Relaxed crystal structures

Ba2CuInO3Te (P4/nmm), relaxed in r2SCAN+rVV10:
{"group": "P4/nmm", "origin": 2, "cell": {"a": 4.254, "c": 17.05}, "sites": [["Cu", "2a", 0.75, 0.25, 0], ["Te", "2c", 0.25, 0.25, 0.0907], ["Ba", "2c", 0.75, 0.75, 0.1942], ["Ba", "2c", 0.75, 0.75, 0.417], ["In", "2c", 0.25, 0.25, 0.3126], ["O", "4f", 0.25, 0.75, 0.2929], ["O", "2c", 0.25, 0.25, 0.4348]]}

Ba2CuScO3Te (P4/nmm), relaxed in r2SCAN+rVV10:
{"group": "P4/nmm", "origin": 2, "cell": {"a": 4.208, "c": 17.007}, "sites": [["Cu", "2a", 0.75, 0.25, 0], ["Te", "2c", 0.25, 0.25, 0.0924], ["Ba", "2c", 0.75, 0.75, 0.1966], ["Ba", "2c", 0.75, 0.75, 0.4161], ["Sc", "2c", 0.25, 0.25, 0.3153], ["O", "4f", 0.25, 0.75, 0.2974], ["O", "2c", 0.25, 0.25, 0.4304]]}

BaSrCuScO3Te (P4/nmm), relaxed in r2SCAN+rVV10:
{"group": "P4/nmm", "origin": 2, "cell": {"a": 4.154, "c": 16.536}, "sites": [["Cu", "2a", 0.75, 0.25, 0], ["Te", "2c", 0.25, 0.25, 0.0975], ["Sr", "2c", 0.75, 0.75, 0.1971], ["Ba", "2c", 0.75, 0.75, 0.4146], ["Sc", "2c", 0.25, 0.25, 0.3069], ["O", "4f", 0.25, 0.75, 0.2888], ["O", "2c", 0.25, 0.25, 0.4272]]}

BaSrCuGaO3Se (P4/nmm), relaxed in r2SCAN+rVV10:
{"group": "P4/nmm", "origin": 2, "cell": {"a": 3.947, "c": 16.228}, "sites": [["Cu", "2a", 0.75, 0.25, 0], ["Se", "2c", 0.25, 0.25, 0.0932], ["Sr", "2c", 0.75, 0.75, 0.186], ["Ba", "2c", 0.75, 0.75, 0.4115], ["Ga", "2c", 0.25, 0.25, 0.3056], ["O", "4f", 0.25, 0.75, 0.2838], ["O", "2c", 0.25, 0.25, 0.422]]}

Ba2CuHfPO3 (P4/nmm), relaxed in r2SCAN+rVV10:
{"group": "P4/nmm", "origin": 2, "cell": {"a": 4.205, "c": 15.306}, "sites": [["Cu", "2a", 0.75, 0.25, 0], ["P", "2c", 0.25, 0.25, 0.0866], ["Ba", "2c", 0.75, 0.75, 0.1552], ["Ba", "2c", 0.75, 0.75, 0.4094], ["Hf", "2c", 0.25, 0.25, 0.2852], ["O", "4f", 0.25, 0.75, 0.2858], ["O", "2c", 0.25, 0.25, 0.4182]]}

Ba3SrCu2Sc2O6Te2 (P4mm), relaxed in r2SCAN+rVV10:
{"group": "P4mm", "cell": {"a": 4.18, "c": 16.785}, "sites": [["Cu", "2c", 0.5, 0, 0], ["Te", "1a", 0, 0, 0.0944], ["Ba", "1b", 0.5, 0.5, 0.201], ["O", "2c", 0.5, 0, 0.3037], ["Sc", "1a", 0, 0, 0.3223], ["Ba", "1b", 0.5, 0.5, 0.4253], ["O", "1a", 0, 0, 0.4393], ["Te", "1b", 0.5, 0.5, 0.9047], ["Sr", "1a", 0, 0, 0.8071], ["O", "2c", 0.5, 0, 0.7172], ["Sc", "1b", 0.5, 0.5, 0.6997], ["Ba", "1a", 0, 0, 0.5944], ["O", "1b", 0.5, 0.5, 0.5815]]}

RaBaCuScO3Te (P4/nmm), relaxed in r2SCAN+rVV10:
{"group": "P4/nmm", "origin": 2, "cell": {"a": 4.235, "c": 17.151}, "sites": [["Cu", "2a", 0.75, 0.25, 0], ["Te", "2c", 0.25, 0.25, 0.0909], ["Ba", "2c", 0.75, 0.75, 0.1932], ["Ra", "2c", 0.75, 0.75, 0.4144], ["Sc", "2c", 0.25, 0.25, 0.3098], ["O", "4f", 0.25, 0.75, 0.2923], ["O", "2c", 0.25, 0.25, 0.4243]]}

RaBaCuScO3Te (P4/nmm), relaxed in r2SCAN+rVV10:
{"group": "P4/nmm", "origin": 2, "cell": {"a": 4.23, "c": 17.409}, "sites": [["Cu", "2a", 0.75, 0.25, 0], ["Te", "2c", 0.25, 0.25, 0.0894], ["Ra", "2c", 0.75, 0.75, 0.1979], ["Ba", "2c", 0.75, 0.75, 0.4175], ["Sc", "2c", 0.25, 0.25, 0.321], ["O", "4f", 0.25, 0.75, 0.3029], ["O", "2c", 0.25, 0.25, 0.4327]]}

RaBaCuScO3Te (P4mm), relaxed in r2SCAN+rVV10:
{"group": "P4mm", "cell": {"a": 4.266, "c": 9.917}, "sites": [["O", "2c", 0.5, 0, 0], ["Sc", "1a", 0, 0, 0.0194], ["O", "1a", 0, 0, 0.2155], ["Ba", "1b", 0.5, 0.5, 0.1931], ["Cu", "1a", 0, 0, 0.3968], ["Te", "1a", 0, 0, 0.6342], ["Ra", "1b", 0.5, 0.5, 0.803]]}
